Relaxed crystal structures

Rb2Ba2O3 (C2/m), relaxed in r2SCAN:
{"group": "C2/m", "cell": {"a": 13.336, "b": 3.922, "c": 7.045, "beta": 100.85}, "sites": [["Rb", "4i", 0.1473, 0, 0.3695], ["Ba", "4i", 0.3713, 0, 0.0858], ["O", "2a", 0, 0, 0], ["O", "4i", 0.2368, 0, 0.779]]}

Rb2Ba2O3 (R-3m), relaxed in r2SCAN:
{"group": "R-3m", "cell": {"a": 3.989, "c": 37.329}, "sites": [["Rb", "6c", 0, 0, 0.1213], ["Ba", "6c", 0, 0, 0.3755], ["O", "3a", 0, 0, 0], ["O", "6c", 0, 0, 0.2494]]}

Ba2Sr(BO3)2 (C2/m), relaxed in r2SCAN:
{"group": "C2/m", "cell": {"a": 9.827, "b": 5.492, "c": 6.896, "beta": 119.61}, "sites": [["Ba", "4i", 0.2063, 0, 0.683], ["Sr", "2a", 0, 0, 0], ["B", "4i", 0.4485, 0, 0.2555], ["O", "4i", 0.2882, 0, 0.1666], ["O", "8j", 0.0303, 0.2825, 0.2946]]}
